Relaxed structures from a DFT study of the Si-terminated fluorite CoSi2(111) / 3 atomic planes of Ta-terminated rock-salt TaN(111) / Si-terminated fluorite CoSi2(111) junction

They can include metastable forms and reference structures, such as a clean host or a free molecule. Learned potentials proposed many of the starting structures, and made any amorphous part.

The stack (Co72N13Si144Ta26), relaxed in r2SCAN under constraints:
255
Lattice="11.2537 0 0 -5.6269 9.746 0 0 0 42" pbc="T T F"
Si 1.876 1.083 6.5
Si 5.627 1.083 6.5
Si 9.378 1.083 6.5
Si 0 4.332 6.5
Si 3.751 4.332 6.5
Si 7.502 4.332 6.5
Si -1.876 7.58 6.5
Si 1.876 7.58 6.5
Si 5.627 7.58 6.5
Co 0 0 7.272
Co 3.751 0 7.272
Co 7.502 0 7.272
Co -1.876 3.249 7.272
Co 1.876 3.249 7.272
Co 5.627 3.249 7.272
Co -3.751 6.497 7.272
Co 0 6.497 7.272
Co 3.751 6.497 7.272
Si 0 2.166 8.043
Si 3.751 2.166 8.043
Si 7.502 2.166 8.043
Si -1.876 5.414 8.043
Si 1.876 5.414 8.043
Si 5.627 5.414 8.043
Si -3.751 8.663 8.043
Si 0 8.663 8.043
Si 3.751 8.663 8.043
Si 0 0 9.574
Si 3.751 0 9.574
Si 7.502 0 9.574
Si -1.876 3.249 9.574
Si 1.876 3.249 9.574
Si 5.627 3.249 9.574
Si -3.751 6.497 9.574
Si 0 6.497 9.574
Si 3.751 6.497 9.574
Co 0 2.166 10.345
Co 3.751 2.166 10.345
Co 7.502 2.166 10.345
Co -1.876 5.414 10.345
Co 1.876 5.414 10.345
Co 5.627 5.414 10.345
Co -3.751 8.663 10.345
Co 0 8.663 10.345
Co 3.751 8.663 10.345
Si 1.876 1.083 11.117
Si 5.627 1.083 11.117
Si 9.378 1.083 11.117
Si 0 4.332 11.117
Si 3.751 4.332 11.117
Si 7.502 4.332 11.117
Si -1.876 7.58 11.117
Si 1.876 7.58 11.117
Si 5.627 7.58 11.117
Si 3.762 2.14 12.636
Si -0.013 2.162 12.642
Si 7.508 2.176 12.644
Si -1.879 5.404 12.642
Si 1.871 5.37 12.637
Si 5.654 5.438 12.638
Si -3.742 8.681 12.637
Si -0.028 8.664 12.64
Si 3.71 8.682 12.638
Co 1.875 1.089 13.436
Co 5.641 1.075 13.443
Co 3.802 4.293 13.402
Co 1.817 7.546 13.395
Co -1.894 7.571 13.436
Co 5.62 7.646 13.402
Co 9.362 1.095 13.473
Co -0.018 4.308 13.469
Co 7.512 4.337 13.477
Si 3.742 6.493 14.034
Si -0.003 0.049 14.224
Si 3.755 0.001 14.183
Si 5.662 3.22 14.225
Si 1.898 3.265 14.171
Si -0.042 6.472 14.208
Si 7.46 6.517 14.183
Si 1.877 9.7 14.187
Si 9.369 3.243 14.287
Si 3.823 4.324 15.634
Si 1.827 7.499 15.631
Si 5.571 7.656 15.634
Si 5.684 1.041 15.689
Si 9.373 1.07 15.721
Si 1.888 1.152 15.672
Si 0.004 4.327 15.715
Si 7.476 4.337 15.717
Si -1.925 7.574 15.671
Co 3.747 6.49 16.274
Co 3.771 0.009 16.542
Co 2.004 3.287 16.532
Co 1.86 9.58 16.546
Co 7.364 6.612 16.557
Co 0.001 0.189 16.719
Co 5.793 3.157 16.737
Co -0.147 6.406 16.666
Co 9.351 3.234 16.842
Si 3.868 2.199 17.041
Si -3.802 8.771 16.972
Si 5.466 5.407 17.129
Si -2.14 5.469 17.088
Si 1.95 5.52 17.129
Si -0.023 8.539 17.054
Si 3.809 8.53 17.148
Si 7.6 1.877 17.178
Si 0.163 2.396 17.189
Ta 5.495 0.724 18.722
Ta 2.276 1.085 18.697
Ta -2.133 7.873 18.707
Ta 3.779 6.464 18.992
Ta 5.818 8.695 19.058
Ta 4.668 3.543 19.195
Ta 1.608 4.096 19.207
Ta 6.842 5.696 19.226
Ta 0.833 7.075 19.168
Ta -1.375 4.78 19.285
Ta 2.867 9.509 19.318
Ta -0.664 1.904 19.442
Ta 7.72 2.674 19.471
N -1.807 9.72 19.883
N -3.956 7.557 20.085
N 2.945 2.832 20.247
N -1.039 6.627 20.2
N 1.102 8.995 20.244
N 0.748 0.686 20.383
N 4.992 5.328 20.389
N 2.13 5.79 20.377
N 6.02 2.123 20.521
N 4.177 8.286 20.519
N 8.161 4.491 20.566
N -0.176 3.561 20.681
N 8.929 1.398 20.882
Ta -0.598 8.445 21.294
Ta -3.468 9.214 21.324
Ta 4.255 1.61 21.447
Ta 0.281 5.422 21.54
Ta -2.756 6.338 21.481
Ta 6.289 4.043 21.598
Ta 5.513 7.022 21.559
Ta 2.454 7.576 21.57
Ta 1.304 2.423 21.707
Ta 3.343 4.654 21.773
Ta 7.254 0.648 22.043
Ta 10.473 0.288 22.068
Ta 9.255 3.245 22.058
Si 3.313 2.588 23.617
Si 5.172 5.598 23.636
Si 1.656 5.71 23.636
Si -4.295 8.721 23.576
Si -0.478 9.241 23.587
Si 7.146 2.579 23.712
Si -1.992 5.649 23.678
Si 3.254 8.919 23.724
Si -0.329 2.346 23.793
Co -2.229 7.884 23.923
Co 1.494 1.183 24.046
Co 1.329 7.961 24.028
Co 7.269 4.712 24.099
Co 8.978 1.363 24.224
Co 5.262 1.538 24.219
Co -0.242 4.506 24.208
Co 5.119 7.831 24.233
Co 3.375 4.628 24.491
Si 3.376 0.301 25.044
Si -0.354 6.781 25.048
Si 10.861 0.219 25.093
Si 7.065 0.331 25.077
Si 1.551 3.462 25.131
Si 9.047 3.544 25.095
Si 5.295 3.619 25.134
Si 3.299 6.794 25.132
Si 7.118 6.791 25.051
Si 1.498 1.323 26.541
Si -2.246 7.875 26.478
Si 1.46 7.898 26.54
Si 5.245 1.418 26.578
Si 8.994 1.371 26.582
Si -0.338 4.6 26.583
Si 7.164 4.646 26.557
Si 5.224 7.853 26.595
Si 3.38 4.624 26.732
Co 3.387 0.277 27.293
Co 7.108 0.297 27.323
Co 10.874 0.283 27.33
Co 9.016 3.547 27.329
Co -0.39 6.781 27.288
Co 7.14 6.81 27.297
Co 1.502 3.471 27.364
Co 5.305 3.571 27.371
Co 3.32 6.825 27.364
Si -0.39 2.437 28.128
Si 3.412 2.436 28.128
Si 7.151 2.453 28.126
Si -2.253 5.714 28.123
Si 1.468 5.68 28.128
Si 5.251 5.748 28.129
Si -0.386 8.941 28.122
Si -4.119 8.955 28.124
Si 3.36 8.978 28.129
Si 3.371 0.289 29.648
Si 7.122 0.289 29.648
Si 10.873 0.289 29.648
Si 1.495 3.537 29.648
Si 5.246 3.537 29.648
Si 8.998 3.537 29.648
Si -0.38 6.786 29.648
Si 3.371 6.786 29.648
Si 7.122 6.786 29.648
Co -0.38 2.455 30.42
Co 3.371 2.455 30.42
Co 7.122 2.455 30.42
Co -2.256 5.703 30.42
Co 1.495 5.703 30.42
Co 5.246 5.703 30.42
Co -4.132 8.952 30.42
Co -0.38 8.952 30.42
Co 3.371 8.952 30.42
Si 1.495 1.372 31.192
Si 5.246 1.372 31.192
Si 8.998 1.372 31.192
Si -0.38 4.62 31.192
Si 3.371 4.62 31.192
Si 7.122 4.62 31.192
Si -2.256 7.869 31.192
Si 1.495 7.869 31.192
Si 5.246 7.869 31.192
Si -0.38 2.455 32.722
Si 3.371 2.455 32.722
Si 7.122 2.455 32.722
Si -2.256 5.703 32.722
Si 1.495 5.703 32.722
Si 5.246 5.703 32.722
Si -4.132 8.952 32.722
Si -0.38 8.952 32.722
Si 3.371 8.952 32.722
Co 1.495 1.372 33.494
Co 5.246 1.372 33.494
Co 8.998 1.372 33.494
Co -0.38 4.62 33.494
Co 3.371 4.62 33.494
Co 7.122 4.62 33.494
Co -2.256 7.869 33.494
Co 1.495 7.869 33.494
Co 5.246 7.869 33.494
Si 3.371 0.289 34.265
Si 7.122 0.289 34.265
Si 10.873 0.289 34.265
Si 1.495 3.537 34.265
Si 5.246 3.537 34.265
Si 8.998 3.537 34.265
Si -0.38 6.786 34.265
Si 3.371 6.786 34.265
Si 7.122 6.786 34.265

The stack (Co72N13Si144Ta26), relaxed in r2SCAN under constraints:
255
Lattice="11.2537 0 0 -5.6269 9.746 0 0 0 42" pbc="T T F"
Si 1.876 1.083 6.5
Si 5.627 1.083 6.5
Si 9.378 1.083 6.5
Si 0 4.332 6.5
Si 3.751 4.332 6.5
Si 7.502 4.332 6.5
Si -1.876 7.58 6.5
Si 1.876 7.58 6.5
Si 5.627 7.58 6.5
Co 0 0 7.272
Co 3.751 0 7.272
Co 7.502 0 7.272
Co -1.876 3.249 7.272
Co 1.876 3.249 7.272
Co 5.627 3.249 7.272
Co -3.751 6.497 7.272
Co 0 6.497 7.272
Co 3.751 6.497 7.272
Si 0 2.166 8.043
Si 3.751 2.166 8.043
Si 7.502 2.166 8.043
Si -1.876 5.414 8.043
Si 1.876 5.414 8.043
Si 5.627 5.414 8.043
Si -3.751 8.663 8.043
Si 0 8.663 8.043
Si 3.751 8.663 8.043
Si 0 0 9.574
Si 3.751 0 9.574
Si 7.502 0 9.574
Si -1.876 3.249 9.574
Si 1.876 3.249 9.574
Si 5.627 3.249 9.574
Si -3.751 6.497 9.574
Si 0 6.497 9.574
Si 3.751 6.497 9.574
Co 0 2.166 10.345
Co 3.751 2.166 10.345
Co 7.502 2.166 10.345
Co -1.876 5.414 10.345
Co 1.876 5.414 10.345
Co 5.627 5.414 10.345
Co -3.751 8.663 10.345
Co 0 8.663 10.345
Co 3.751 8.663 10.345
Si 1.876 1.083 11.117
Si 5.627 1.083 11.117
Si 9.378 1.083 11.117
Si 0 4.332 11.117
Si 3.751 4.332 11.117
Si 7.502 4.332 11.117
Si -1.876 7.58 11.117
Si 1.876 7.58 11.117
Si 5.627 7.58 11.117
Si 7.501 2.122 12.637
Si 0.03 2.188 12.638
Si 3.752 2.151 12.641
Si -1.917 5.431 12.638
Si 1.883 5.436 12.637
Si 5.597 5.41 12.637
Si 3.762 8.64 12.637
Si -3.747 8.673 12.641
Si -0.018 8.663 12.641
Co 9.431 1.048 13.401
Co 3.729 4.318 13.434
Co 7.442 4.295 13.4
Co -0.006 4.394 13.402
Co 1.871 7.597 13.434
Co 5.64 7.568 13.435
Co 1.89 1.086 13.478
Co 5.617 1.06 13.476
Co -1.895 7.592 13.477
Si 9.373 3.245 14.04
Si 7.535 0.022 14.184
Si 5.58 3.223 14.212
Si 1.83 3.265 14.186
Si 7.502 6.45 14.185
Si -0.004 6.543 14.214
Si 3.747 6.494 14.168
Si -5.59 9.718 14.215
Si -1.881 9.743 14.289
Si 9.465 1.086 15.635
Si 7.459 4.247 15.634
Si -0.055 4.405 15.635
Si 1.853 1.091 15.721
Si 5.639 1.091 15.719
Si 3.678 4.304 15.669
Si 5.679 7.531 15.67
Si -1.881 7.559 15.72
Si 1.884 7.65 15.668
Co 9.374 3.245 16.284
Co 3.747 6.495 16.515
Co 7.66 0.057 16.564
Co 1.737 3.357 16.566
Co 7.468 6.323 16.566
Co 5.46 3.156 16.699
Co -0.003 6.681 16.7
Co -5.47 9.648 16.705
Co -1.882 9.744 16.855
Si 5.565 5.3 16.994
Si 1.801 5.517 16.995
Si 3.873 8.669 16.996
Si 3.462 2.209 17.142
Si 7.575 2.281 17.148
Si -1.817 5.285 17.149
Si -3.652 8.389 17.147
Si 0.176 8.885 17.14
Si -0.146 2.17 17.151
Ta 3.508 4.635 18.673
Ta 5.472 7.214 18.68
Ta 2.257 7.628 18.674
Ta 9.372 3.246 19.023
Ta 10.289 0.37 19.096
Ta 6.432 3.89 19.089
Ta 0.149 5.474 19.091
Ta 7.213 0.95 19.287
Ta 1.183 2.518 19.293
Ta -2.786 6.269 19.286
Ta 4.217 1.675 19.39
Ta -0.664 8.494 19.385
Ta -3.577 9.312 19.394
N 3.747 6.491 19.807
N 1.628 4.337 20.18
N 6.673 5.748 20.178
N 2.939 9.406 20.181
N 4.578 3.468 20.356
N 0.712 7.285 20.357
N 5.942 8.725 20.368
N -0.563 2.117 20.464
N 7.742 2.678 20.457
N -1.559 4.959 20.461
N 5.463 0.401 20.672
N 2.537 1.283 20.681
N -2.391 8.057 20.682
Ta 4.963 5.288 21.289
Ta 2.102 6.05 21.294
Ta 4.174 8.145 21.315
Ta 0.737 0.774 21.694
Ta 5.935 2.22 21.673
Ta 2.826 3.125 21.699
Ta -1.048 6.754 21.683
Ta -4.129 7.388 21.712
Ta 1.287 8.982 21.688
Ta 9.066 1.447 21.756
Ta -0.151 3.892 21.754
Ta 7.956 4.432 21.762
Ta 3.752 0.008 22.104
Si 1.747 5.191 23.594
Si 5.888 5.448 23.595
Si 3.636 8.927 23.606
Si -0.124 2.195 23.73
Si 3.941 2.19 23.726
Si 7.578 2.297 23.723
Si -1.819 5.312 23.728
Si -0.07 8.516 23.729
Si -3.838 8.83 23.737
Co 1.884 7.479 24.041
Co 5.694 0.978 24.143
Co 1.954 1.211 24.146
Co 3.856 4.391 24.069
Co -1.995 7.602 24.149
Co 5.548 7.678 24.092
Co 9.322 1.152 24.528
Co -0.004 4.28 24.523
Co 7.565 4.382 24.521
Si 3.76 0.018 25.097
Si -0.027 0.067 25.136
Si 1.945 3.285 25.143
Si 5.683 3.277 25.129
Si -0.007 6.464 25.128
Si 3.765 6.512 25.056
Si 7.459 6.563 25.143
Si 1.866 9.696 25.138
Si -1.876 3.274 25.291
Si 3.788 4.367 26.544
Si 1.887 7.564 26.539
Si 1.896 1.127 26.591
Si 5.65 1.081 26.588
Si -1.893 7.597 26.59
Si 5.606 7.621 26.551
Si 9.375 1.11 26.769
Si 0.01 4.339 26.766
Si 7.52 4.361 26.765
Co 3.76 0.02 27.348
Co 3.759 6.516 27.337
Co 0.045 0.02 27.387
Co 5.613 3.238 27.382
Co 1.943 3.281 27.402
Co -3.783 6.563 27.403
Co -0.003 6.553 27.38
Co 1.864 9.706 27.397
Co -1.868 3.271 27.52
Si 7.48 2.148 28.192
Si 0.053 2.18 28.193
Si 3.766 2.16 28.189
Si 5.61 5.427 28.177
Si -1.882 5.479 28.191
Si 1.892 5.458 28.178
Si -3.725 8.702 28.188
Si -0.018 8.689 28.189
Si 3.777 8.663 28.178
Si 0.004 0.016 29.713
Si 3.755 0.016 29.713
Si 7.506 0.016 29.713
Si -1.872 3.265 29.713
Si 1.88 3.265 29.713
Si 5.631 3.265 29.713
Si -3.747 6.514 29.713
Si 0.004 6.514 29.713
Si 3.755 6.514 29.713
Co 0.004 2.182 30.485
Co 3.755 2.182 30.485
Co 7.506 2.182 30.485
Co -1.872 5.431 30.485
Co 1.88 5.431 30.485
Co 5.631 5.431 30.485
Co -3.747 8.679 30.485
Co 0.004 8.679 30.485
Co 3.755 8.679 30.485
Si 1.88 1.099 31.257
Si 5.631 1.099 31.257
Si 9.382 1.099 31.257
Si 0.004 4.348 31.257
Si 3.755 4.348 31.257
Si 7.506 4.348 31.257
Si -1.872 7.596 31.257
Si 1.88 7.596 31.257
Si 5.631 7.596 31.257
Si 0.004 2.182 32.787
Si 3.755 2.182 32.787
Si 7.506 2.182 32.787
Si -1.872 5.431 32.787
Si 1.88 5.431 32.787
Si 5.631 5.431 32.787
Si -3.747 8.679 32.787
Si 0.004 8.679 32.787
Si 3.755 8.679 32.787
Co 1.88 1.099 33.559
Co 5.631 1.099 33.559
Co 9.382 1.099 33.559
Co 0.004 4.348 33.559
Co 3.755 4.348 33.559
Co 7.506 4.348 33.559
Co -1.872 7.596 33.559
Co 1.88 7.596 33.559
Co 5.631 7.596 33.559
Si 0.004 0.016 34.33
Si 3.755 0.016 34.33
Si 7.506 0.016 34.33
Si -1.872 3.265 34.33
Si 1.88 3.265 34.33
Si 5.631 3.265 34.33
Si -3.747 6.514 34.33
Si 0.004 6.514 34.33
Si 3.755 6.514 34.33

The stack (Co72N13Si144Ta26), relaxed in r2SCAN under constraints:
255
Lattice="11.2537 0 0 -5.6269 9.746 0 0 0 42" pbc="T T F"
Si 1.876 1.083 6.5
Si 5.627 1.083 6.5
Si 9.378 1.083 6.5
Si 0 4.332 6.5
Si 3.751 4.332 6.5
Si 7.502 4.332 6.5
Si -1.876 7.58 6.5
Si 1.876 7.58 6.5
Si 5.627 7.58 6.5
Co 0 0 7.272
Co 3.751 0 7.272
Co 7.502 0 7.272
Co -1.876 3.249 7.272
Co 1.876 3.249 7.272
Co 5.627 3.249 7.272
Co -3.751 6.497 7.272
Co 0 6.497 7.272
Co 3.751 6.497 7.272
Si 0 2.166 8.043
Si 3.751 2.166 8.043
Si 7.502 2.166 8.043
Si -1.876 5.414 8.043
Si 1.876 5.414 8.043
Si 5.627 5.414 8.043
Si -3.751 8.663 8.043
Si 0 8.663 8.043
Si 3.751 8.663 8.043
Si 0 0 9.574
Si 3.751 0 9.574
Si 7.502 0 9.574
Si -1.876 3.249 9.574
Si 1.876 3.249 9.574
Si 5.627 3.249 9.574
Si -3.751 6.497 9.574
Si 0 6.497 9.574
Si 3.751 6.497 9.574
Co 0 2.166 10.345
Co 3.751 2.166 10.345
Co 7.502 2.166 10.345
Co -1.876 5.414 10.345
Co 1.876 5.414 10.345
Co 5.627 5.414 10.345
Co -3.751 8.663 10.345
Co 0 8.663 10.345
Co 3.751 8.663 10.345
Si 1.876 1.083 11.117
Si 5.627 1.083 11.117
Si 9.378 1.083 11.117
Si 0 4.332 11.117
Si 3.751 4.332 11.117
Si 7.502 4.332 11.117
Si -1.876 7.58 11.117
Si 1.876 7.58 11.117
Si 5.627 7.58 11.117
Si 3.762 2.117 12.639
Si -1.887 5.437 12.641
Si 1.826 5.416 12.637
Si 5.654 5.448 12.639
Si -0.022 8.64 12.642
Si -3.73 8.654 12.641
Si -0.012 2.138 12.652
Si 7.524 2.17 12.653
Si 3.729 8.679 12.652
Co 3.748 4.326 13.311
Co 1.883 1.044 13.449
Co 5.662 1.033 13.427
Co -0.063 4.315 13.429
Co 7.521 4.358 13.449
Co 1.835 7.576 13.443
Co 5.642 7.636 13.433
Co 9.374 1.08 13.493
Co -1.88 7.577 13.482
Si 5.614 3.236 14.065
Si 1.87 3.257 14.064
Si 3.758 6.486 14.061
Si 3.773 -0.001 14.24
Si -0.016 6.469 14.239
Si 7.483 6.515 14.242
Si -0.007 0.032 14.291
Si 9.345 3.229 14.286
Si 1.9 9.722 14.279
Si 3.756 4.323 15.539
Si 5.674 1.033 15.687
Si 1.887 1.132 15.701
Si -0.065 4.311 15.688
Si 7.451 4.319 15.702
Si 1.906 7.53 15.694
Si -1.88 7.578 15.733
Si 5.64 7.646 15.692
Si 9.368 1.084 15.775
Co 5.569 3.214 16.309
Co 1.884 3.317 16.306
Co 3.811 6.445 16.302
Co -0.075 6.385 16.685
Co -3.815 6.618 16.687
Co -1.753 9.741 16.681
Co 1.958 9.664 16.737
Co -0.003 0.118 16.787
Co 9.278 3.204 16.765
Si 3.699 2.285 17.101
Si 5.554 5.3 17.107
Si -2.062 5.406 17.104
Si 2.003 5.402 17.1
Si 0.09 8.511 17.092
Si -3.678 8.826 17.101
Si 7.245 2.147 17.236
Si 0.135 2.405 17.235
Si 3.871 8.417 17.224
Ta -1.873 7.589 18.725
Ta 6.006 0.209 19.117
Ta 2.925 0.842 19.145
Ta 5.175 3.164 19.068
Ta 2.029 3.705 19.077
Ta -0.947 4.472 19.132
Ta 4.065 6.15 19.073
Ta 1.141 6.822 19.136
Ta 6.217 8.361 19.141
Ta 7.197 5.377 19.156
Ta -0.226 1.547 19.535
Ta 8.168 2.309 19.542
Ta 3.329 9.197 19.516
N -0.66 6.314 20.15
N -1.359 9.286 20.147
N -3.585 7.195 20.157
N 3.437 2.637 20.369
N 5.39 4.919 20.373
N 2.441 5.48 20.366
N 1.165 0.311 20.472
N 8.553 4.129 20.474
N 1.562 8.617 20.462
N 4.566 7.937 20.649
N 6.457 1.849 20.651
N 0.249 3.26 20.65
N 9.383 1.105 21.023
Ta -2.34 5.922 21.44
Ta -0.172 8.031 21.436
Ta -3.086 8.849 21.444
Ta 4.663 1.328 21.543
Ta 0.694 5.079 21.537
Ta 5.919 6.647 21.543
Ta 1.728 2.122 21.738
Ta 6.698 3.706 21.741
Ta 2.843 7.226 21.735
Ta 3.758 4.35 21.807
Ta 7.658 0.382 22.151
Ta -1.631 2.961 22.157
Ta 5.246 9.714 22.156
Si 3.694 2.312 23.68
Si 5.556 5.316 23.681
Si -1.585 5.388 23.688
Si 2.023 5.427 23.679
Si -3.926 8.458 23.689
Si -0.098 8.954 23.682
Si 0.076 2.08 23.835
Si 7.566 2.297 23.836
Si 3.631 8.674 23.834
Co -1.868 7.599 23.974
Co 1.88 0.916 24.129
Co 7.67 4.441 24.131
Co 1.72 7.696 24.125
Co 9.384 1.102 24.315
Co 5.663 1.274 24.264
Co 0.139 4.24 24.264
Co 5.47 7.54 24.265
Co 3.756 4.352 24.545
Si 3.758 0.038 25.11
Si 0.023 6.506 25.109
Si 7.492 6.506 25.11
Si 7.451 0.066 25.16
Si 1.932 3.192 25.194
Si -1.801 3.293 25.161
Si 5.671 3.35 25.196
Si 3.666 6.51 25.195
Si 5.62 9.693 25.162
Si -1.869 7.6 26.542
Si 1.881 1.054 26.616
Si 5.629 1.147 26.644
Si 0.047 4.332 26.644
Si 7.55 4.374 26.618
Si 1.84 7.625 26.615
Si 5.596 7.575 26.645
Si 9.384 1.103 26.661
Si 3.758 4.352 26.79
Co 0.006 0 27.396
Co 3.772 0.005 27.353
Co 7.491 0.029 27.395
Co 1.883 3.203 27.428
Co -1.853 3.279 27.396
Co 5.688 3.302 27.43
Co -3.741 6.537 27.353
Co -0.013 6.511 27.352
Co 3.699 6.549 27.429
Si -0.006 2.161 28.192
Si 3.794 2.166 28.192
Si 7.534 2.187 28.193
Si -1.875 5.447 28.188
Si 1.847 5.409 28.192
Si 5.629 5.475 28.193
Si -3.732 8.68 28.189
Si -0.003 8.67 28.189
Si 3.742 8.703 28.193
Si 0.001 0.017 29.713
Si 3.752 0.017 29.713
Si 7.504 0.017 29.713
Si -1.874 3.266 29.713
Si 1.877 3.266 29.713
Si 5.628 3.266 29.713
Si -3.75 6.514 29.713
Si 0.001 6.514 29.713
Si 3.752 6.514 29.713
Co 0.001 2.183 30.485
Co 3.752 2.183 30.485
Co 7.504 2.183 30.485
Co -1.874 5.431 30.485
Co 1.877 5.431 30.485
Co 5.628 5.431 30.485
Co -3.75 8.68 30.485
Co 0.001 8.68 30.485
Co 3.752 8.68 30.485
Si 1.877 1.1 31.256
Si 5.628 1.1 31.256
Si 9.379 1.1 31.256
Si 0.001 4.348 31.256
Si 3.752 4.348 31.256
Si 7.504 4.348 31.256
Si -1.874 7.597 31.256
Si 1.877 7.597 31.256
Si 5.628 7.597 31.256
Si 0.001 2.183 32.787
Si 3.752 2.183 32.787
Si 7.504 2.183 32.787
Si -1.874 5.431 32.787
Si 1.877 5.431 32.787
Si 5.628 5.431 32.787
Si -3.75 8.68 32.787
Si 0.001 8.68 32.787
Si 3.752 8.68 32.787
Co 1.877 1.1 33.558
Co 5.628 1.1 33.558
Co 9.379 1.1 33.558
Co 0.001 4.348 33.558
Co 3.752 4.348 33.558
Co 7.504 4.348 33.558
Co -1.874 7.597 33.558
Co 1.877 7.597 33.558
Co 5.628 7.597 33.558
Si 0.001 0.017 34.33
Si 3.752 0.017 34.33
Si 7.504 0.017 34.33
Si -1.874 3.266 34.33
Si 1.877 3.266 34.33
Si 5.628 3.266 34.33
Si -3.75 6.514 34.33
Si 0.001 6.514 34.33
Si 3.752 6.514 34.33
